Relaxed structures: Fddd TiSi2(010) on Pmc21 AlGaN2(100) [wurtzite (11-20)]

4 cells of TiSi2(010) on 3 of AlGaN2(100), with [101] along [001]; the film is strained by +4.5% and −2.4% in the plane and −0.1% along its normal. The learned potential PET-MAD placed the film on the substrate, for up to three pairs of terminations. DFT then relaxed up to 6 Å on each side of the interface, with the rest of the substrate held and the rest of the film rigid, and the same atoms of each slab alone.

The interface (36 Al, 36 Ga, 72 N, 48 Si and 24 Ti atoms), relaxed in r2SCAN+rVV10:
216
Lattice="5.0877 0 0 0 16.3052 0 0 0 43.2" pbc="T T F"
N 3.234 1.844 6.54
N 0.689 3.591 6.541
N 3.234 7.279 6.54
N 0.689 9.027 6.541
N 3.234 12.714 6.54
N 0.689 14.462 6.541
Al 4.994 1.993 6.752
Al 2.449 3.441 6.755
Al 4.994 7.428 6.752
Al 2.449 8.876 6.755
Al 4.994 12.863 6.752
Al 2.449 14.311 6.755
N 0.597 0.937 8.108
Ga 2.554 0.9 8.057
Ga 0.01 4.534 8.058
N 3.14 4.497 8.11
Ga 2.554 6.335 8.057
N 0.597 6.372 8.108
N 3.14 9.932 8.11
Ga 0.01 9.969 8.058
N 0.597 11.807 8.108
Ga 2.554 11.77 8.057
Ga 0.01 15.404 8.058
N 3.14 15.367 8.11
Al 0.003 1.819 9.699
N 3.195 1.841 9.674
N 0.65 3.593 9.674
Al 2.546 3.615 9.7
Al 0.003 7.254 9.699
N 3.195 7.277 9.674
N 0.65 9.028 9.674
Al 2.546 9.05 9.7
Al 0.003 12.689 9.699
N 3.195 12.712 9.674
N 0.65 14.463 9.674
Al 2.546 14.485 9.7
Ga 2.547 0.913 11.248
Ga 0.003 4.521 11.248
Ga 2.547 6.348 11.248
Ga 0.003 9.956 11.248
Ga 2.547 11.783 11.248
Ga 0.003 15.392 11.248
N 0.588 0.94 11.252
N 3.132 4.494 11.252
N 0.588 6.375 11.252
N 3.132 9.929 11.252
N 0.588 11.81 11.252
N 3.132 15.364 11.252
Al 0 1.816 12.817
N 3.199 1.854 12.817
N 0.655 3.581 12.817
Al 2.544 3.619 12.817
Al 0 7.251 12.817
N 3.199 7.289 12.817
N 0.655 9.017 12.817
Al 2.544 9.054 12.817
Al 0 12.687 12.817
N 3.199 12.724 12.817
N 0.655 14.452 12.817
Al 2.544 14.489 12.817
N 0.58 0.944 14.388
Ga 2.542 0.915 14.388
N 3.124 4.491 14.388
Ga 5.086 4.52 14.388
N 0.58 6.379 14.388
Ga 2.542 6.35 14.388
N 3.124 9.926 14.388
Ga 5.086 9.955 14.388
N 0.58 11.814 14.388
Ga 2.542 11.785 14.388
N 3.124 15.361 14.388
Ga 5.086 15.39 14.388
Al 0 1.816 15.959
N 3.199 1.854 15.959
N 0.655 3.581 15.959
Al 2.544 3.619 15.959
Al 0 7.251 15.959
N 3.199 7.289 15.959
N 0.655 9.017 15.959
Al 2.544 9.054 15.959
Al 0 12.687 15.959
N 3.199 12.724 15.959
N 0.655 14.452 15.959
Al 2.544 14.489 15.959
N 0.58 0.944 17.529
Ga 2.542 0.915 17.529
N 3.124 4.491 17.529
Ga 5.086 4.52 17.529
N 0.58 6.379 17.529
Ga 2.542 6.35 17.529
N 3.124 9.926 17.529
Ga 5.086 9.955 17.529
N 0.58 11.814 17.529
Ga 2.542 11.785 17.529
N 3.124 15.361 17.529
Ga 5.086 15.39 17.529
Al 5.082 1.822 19.081
N 3.195 1.862 19.085
N 0.645 3.595 19.094
Al 2.533 3.624 19.08
N 3.189 7.285 19.115
Al 5.083 7.26 19.117
N 0.65 9.028 19.126
Al 2.546 9.059 19.124
Al 0.009 12.664 19.113
N 3.205 12.695 19.104
N 0.664 14.428 19.076
Al 2.551 14.462 19.081
N 0.597 0.908 20.603
Ga 2.545 0.875 20.631
N 3.107 4.519 20.638
N 3.158 15.35 20.62
Ga 0.018 15.368 20.639
Ga 5.062 4.547 20.651
N 0.558 6.409 20.717
Ga 2.519 6.38 20.699
Ga 0.005 9.941 20.729
N 3.13 9.9 20.723
N 0.6 11.791 20.692
Ga 2.557 11.761 20.686
Al 5.08 1.754 22.149
N 0.621 3.52 22.15
Al 2.505 3.539 22.112
N 3.206 1.802 22.182
N 3.245 12.722 22.204
N 0.718 14.452 22.181
Al 2.591 14.477 22.176
Al 5.067 7.245 22.343
N 3.168 7.314 22.309
Al 0.039 12.706 22.258
N 0.652 9.038 22.361
Al 2.553 9.111 22.358
N 0.654 0.885 23.684
N 3.051 4.424 23.68
N 3.235 15.303 23.73
Ga 5.019 4.267 23.807
N 0.501 6.188 23.821
Ga 2.521 6.308 23.816
Ga 2.69 0.899 23.876
Ga 0.073 10.069 23.932
N 3.162 10.107 23.891
N 0.63 11.952 23.893
Ga 2.601 12.016 23.903
Ga 0.149 15.319 23.851
Si 2.165 3.62 24.983
Si 0.303 1.786 25.177
Si 3.165 14.182 25.152
Ti 0.634 13.293 25.499
Ti 0.534 5.995 25.815
Ti 3.117 9.828 25.847
Si 0.787 8.749 25.921
Si 2.724 7.236 26.017
Ti 2.984 1.771 26.304
Si 1.711 15.834 26.562
Si 4.315 3.944 26.848
Si 4.289 11.841 26.943
Si 4.367 15.96 27.229
Si 1.735 3.965 27.295
Si 1.879 11.854 27.278
Si 4.394 7.883 27.459
Ti 0.524 1.778 27.937
Ti 3.107 13.94 28.016
Ti 3.116 5.845 28.179
Ti 0.535 9.955 28.193
Si 0.58 5.875 28.733
Si 3.073 9.892 28.718
Si 0.568 13.943 28.667
Si 3.089 1.748 28.852
Si 1.828 15.982 29.303
Si 4.38 3.815 29.408
Si 1.814 7.892 29.432
Si 4.35 11.961 29.421
Ti 4.358 7.88 30.039
Ti 1.81 11.95 30.025
Ti 4.37 16.01 29.995
Ti 1.828 3.803 30.054
Si 0.552 1.758 30.865
Si 3.096 5.835 30.865
Si 0.552 9.911 30.865
Si 3.096 13.987 30.865
Si 3.092 1.758 31.398
Si 0.549 5.834 31.398
Si 3.092 9.91 31.398
Si 0.549 13.987 31.398
Ti 4.365 3.797 32.202
Ti 1.821 7.873 32.202
Ti 4.365 11.949 32.202
Ti 1.821 16.026 32.202
Si 1.816 3.794 32.782
Si 4.36 7.87 32.782
Si 1.816 11.946 32.782
Si 4.36 16.023 32.782
Si 0.547 1.747 33.484
Si 3.091 5.824 33.484
Si 0.547 9.9 33.484
Si 3.091 13.976 33.484
Ti 3.098 1.748 34.137
Ti 0.554 5.825 34.137
Ti 3.098 9.901 34.137
Ti 0.554 13.977 34.137
Si 4.338 3.784 34.964
Si 1.794 7.86 34.964
Si 4.338 11.936 34.964
Si 1.794 16.012 34.964
Si 1.926 3.766 35.261
Si 4.47 7.843 35.261
Si 1.926 11.919 35.261
Si 4.47 15.995 35.261
Ti 0.531 1.776 36.212
Ti 3.075 5.853 36.212
Ti 0.531 9.929 36.212
Ti 3.075 14.005 36.212
Si 3.011 0.802 36.742
Si 0.467 4.878 36.742
Si 3.011 8.954 36.742
Si 0.467 13.031 36.742

The strained slab of Fddd TiSi2(010) alone (48 Si and 24 Ti atoms), relaxed in r2SCAN+rVV10:
72
Lattice="5.0877 0 0 0 16.3052 0 0 0 25.6" pbc="T T F"
Si 0.468 1.401 7.197
Si 3.011 5.477 7.197
Si 0.468 9.553 7.197
Si 3.012 13.63 7.197
Ti 3.044 1.676 7.675
Ti 0.5 5.752 7.675
Ti 3.044 9.828 7.675
Ti 0.5 13.905 7.675
Si 4.393 3.681 8.456
Si 1.849 7.757 8.456
Si 4.393 11.834 8.456
Si 1.849 15.91 8.456
Si 1.824 3.739 8.779
Si 4.368 7.816 8.779
Si 1.824 11.892 8.779
Si 4.368 15.968 8.779
Ti 0.566 1.688 9.824
Ti 3.11 5.764 9.824
Ti 0.566 9.84 9.824
Ti 3.11 13.917 9.824
Si 3.108 1.671 10.392
Si 0.564 5.748 10.392
Si 3.108 9.824 10.392
Si 0.564 13.9 10.392
Si 4.381 3.717 11.082
Si 1.837 7.793 11.082
Si 4.381 11.87 11.082
Si 1.837 15.946 11.082
Ti 1.843 3.721 11.659
Ti 4.386 7.797 11.659
Ti 1.843 11.874 11.659
Ti 4.386 15.95 11.659
Si 0.573 1.682 12.536
Si 3.117 5.758 12.536
Si 0.573 9.835 12.536
Si 3.117 13.911 12.536
Si 3.113 1.681 13.069
Si 0.569 5.758 13.069
Si 3.113 9.834 13.069
Si 0.569 13.91 13.069
Ti 4.386 3.72 13.873
Ti 1.842 7.797 13.873
Ti 4.386 11.873 13.873
Ti 1.842 15.949 13.873
Si 1.836 3.717 14.453
Si 4.38 7.794 14.453
Si 1.836 11.87 14.453
Si 4.38 15.946 14.453
Si 0.568 1.671 15.155
Si 3.112 5.747 15.155
Si 0.568 9.823 15.155
Si 3.112 13.9 15.155
Ti 3.118 1.672 15.808
Ti 0.574 5.748 15.808
Ti 3.118 9.825 15.808
Ti 0.574 13.901 15.808
Si 4.359 3.707 16.635
Si 1.815 7.784 16.635
Si 4.359 11.86 16.635
Si 1.815 15.936 16.635
Si 1.947 3.69 16.932
Si 4.491 7.766 16.932
Si 1.947 11.842 16.932
Si 4.491 15.919 16.932
Ti 0.552 1.7 17.883
Ti 3.096 5.776 17.883
Ti 0.552 9.853 17.883
Ti 3.096 13.929 17.883
Si 3.031 0.725 18.413
Si 0.488 4.802 18.413
Si 3.031 8.878 18.413
Si 0.488 12.954 18.413

The interface (36 Al, 36 Ga, 72 N, 48 Si and 24 Ti atoms), relaxed in r2SCAN+rVV10:
216
Lattice="5.0877 0 0 0 16.3052 0 0 0 43.2" pbc="T T F"
N 0.616 0.947 6.554
N 3.158 4.485 6.554
N 0.616 6.382 6.554
N 3.158 9.92 6.554
N 0.616 11.817 6.554
N 3.158 15.355 6.554
Ga 2.424 0.736 6.734
Ga 4.968 4.695 6.734
Ga 2.424 6.171 6.734
Ga 4.968 10.13 6.734
Ga 2.424 11.606 6.734
Ga 4.968 15.565 6.734
Al 0.004 1.836 8.062
N 3.204 1.845 8.087
N 0.656 3.588 8.088
Al 2.545 3.597 8.061
Al 0.004 7.271 8.062
N 3.204 7.28 8.087
N 0.656 9.024 8.088
Al 2.545 9.032 8.061
Al 0.004 12.706 8.062
N 3.204 12.715 8.087
N 0.656 14.459 8.088
Al 2.545 14.467 8.061
Ga 2.541 0.906 9.687
N 0.579 0.953 9.664
N 3.122 4.481 9.663
Ga 5.083 4.528 9.688
Ga 2.541 6.341 9.687
N 0.579 6.388 9.664
N 3.122 9.916 9.663
Ga 5.083 9.963 9.688
N 0.579 11.823 9.664
Ga 2.541 11.777 9.687
N 3.122 15.351 9.663
Ga 5.083 15.398 9.688
N 3.194 1.85 11.237
Al 5.086 1.818 11.238
N 0.649 3.585 11.237
Al 2.541 3.617 11.238
N 3.194 7.285 11.237
Al 5.086 7.253 11.238
N 0.649 9.02 11.237
Al 2.541 9.052 11.238
N 3.194 12.72 11.237
Al 5.086 12.688 11.238
N 0.649 14.455 11.237
Al 2.541 14.487 11.238
N 0.58 0.944 12.806
Ga 2.542 0.915 12.806
N 3.124 4.491 12.806
Ga 5.086 4.52 12.806
N 0.58 6.379 12.806
Ga 2.542 6.35 12.806
N 3.124 9.926 12.806
Ga 5.086 9.955 12.806
N 0.58 11.814 12.806
Ga 2.542 11.785 12.806
N 3.124 15.361 12.806
Ga 5.086 15.39 12.806
Al 0 1.816 14.377
N 3.199 1.854 14.377
N 0.655 3.581 14.377
Al 2.544 3.619 14.377
Al 0 7.251 14.377
N 3.199 7.289 14.377
N 0.655 9.017 14.377
Al 2.544 9.054 14.377
Al 0 12.687 14.377
N 3.199 12.724 14.377
N 0.655 14.452 14.377
Al 2.544 14.489 14.377
N 0.58 0.944 15.948
Ga 2.542 0.915 15.948
N 3.124 4.491 15.948
Ga 5.086 4.52 15.948
N 0.58 6.379 15.948
Ga 2.542 6.35 15.948
N 3.124 9.926 15.948
Ga 5.086 9.955 15.948
N 0.58 11.814 15.948
Ga 2.542 11.785 15.948
N 3.124 15.361 15.948
Ga 5.086 15.39 15.948
Al 0 1.816 17.518
N 3.199 1.854 17.518
N 0.655 3.581 17.518
Al 2.544 3.619 17.518
Al 0 7.251 17.518
N 3.199 7.289 17.518
N 0.655 9.017 17.518
Al 2.544 9.054 17.518
Al 0 12.687 17.518
N 3.199 12.724 17.518
N 0.655 14.452 17.518
Al 2.544 14.489 17.518
Ga 2.529 0.924 19.067
N 0.575 0.955 19.081
N 3.12 4.498 19.1
Ga 5.084 4.529 19.108
N 0.584 6.386 19.116
Ga 2.549 6.36 19.119
Ga 0.009 9.931 19.103
N 3.139 9.904 19.087
N 0.598 11.783 19.061
Ga 2.55 11.756 19.067
N 3.127 15.38 19.072
Ga 5.081 15.402 19.067
Al 5.06 1.842 20.637
N 3.168 1.876 20.636
Al 0.021 12.67 20.611
N 3.227 12.712 20.603
N 0.664 14.43 20.595
Al 2.546 14.454 20.61
N 0.624 3.619 20.718
Al 2.52 3.655 20.683
Al 0.018 7.244 20.716
N 3.209 7.261 20.726
N 0.677 9.009 20.688
Al 2.568 9.036 20.668
Ga 2.484 0.823 22.095
N 0.536 0.871 22.134
Ga 5.066 15.328 22.148
N 3.185 9.95 22.178
N 0.647 11.828 22.165
Ga 2.585 11.787 22.168
N 3.125 15.304 22.174
N 3.1 4.524 22.29
N 0.597 6.411 22.346
Ga 0.044 9.989 22.261
Ga 5.066 4.528 22.36
Ga 2.566 6.41 22.378
N 3.1 1.744 23.695
N 3.286 12.67 23.739
N 0.709 14.421 23.705
Al 4.996 1.597 23.756
N 0.575 3.386 23.827
Al 2.482 3.526 23.753
Al 2.596 9.255 23.824
Al 0.088 12.657 23.771
Al 2.628 14.45 23.823
Al 0.074 7.428 23.88
N 3.257 7.473 23.921
N 0.726 9.199 23.905
Si 2.199 0.872 24.962
Si 3.236 11.438 25.122
Si 0.343 15.405 25.166
Ti 0.692 10.638 25.531
Ti 0.571 3.303 25.859
Si 0.813 6.034 25.903
Ti 3.156 7.096 25.885
Si 2.781 4.506 25.991
Ti 3.055 15.366 26.306
Si 1.78 13.126 26.491
Si 4.377 1.246 26.825
Si 4.336 9.144 26.918
Si 4.456 13.237 27.162
Si 1.789 1.26 27.277
Si 1.926 9.155 27.274
Si 4.425 5.181 27.459
Ti 0.58 15.384 27.93
Ti 3.165 11.243 28.005
Ti 3.16 3.136 28.175
Ti 0.582 7.251 28.174
Si 0.626 11.244 28.64
Si 0.627 3.176 28.72
Si 3.122 7.191 28.711
Si 3.142 15.361 28.849
Si 1.883 13.284 29.275
Si 4.435 1.115 29.398
Si 1.864 5.191 29.43
Si 4.404 9.264 29.405
Ti 1.885 1.107 30.042
Ti 4.41 5.183 30.034
Ti 1.864 9.253 30.014
Ti 4.427 13.311 29.965
Si 3.149 3.138 30.853
Si 0.605 7.214 30.853
Si 3.149 11.291 30.853
Si 0.605 15.367 30.853
Si 0.602 3.137 31.386
Si 3.146 7.214 31.386
Si 0.602 11.29 31.386
Si 3.146 15.366 31.386
Ti 4.418 1.1 32.19
Ti 1.874 5.176 32.19
Ti 4.418 9.253 32.19
Ti 1.874 13.329 32.19
Si 1.869 1.097 32.77
Si 4.413 5.173 32.77
Si 1.869 9.25 32.77
Si 4.413 13.326 32.77
Si 3.144 3.127 33.472
Si 0.601 7.203 33.472
Si 3.144 11.28 33.472
Si 0.601 15.356 33.472
Ti 0.607 3.128 34.124
Ti 3.151 7.204 34.124
Ti 0.607 11.281 34.124
Ti 3.151 15.357 34.124
Si 4.391 1.087 34.952
Si 1.847 5.163 34.952
Si 4.391 9.24 34.952
Si 1.847 13.316 34.952
Si 1.979 1.07 35.249
Si 4.523 5.146 35.249
Si 1.979 9.222 35.249
Si 4.523 13.299 35.249
Ti 3.128 3.156 36.2
Ti 0.585 7.232 36.2
Ti 3.128 11.309 36.2
Ti 0.585 15.385 36.2
Si 0.52 2.181 36.73
Si 3.064 6.258 36.73
Si 0.52 10.334 36.73
Si 3.064 14.41 36.73
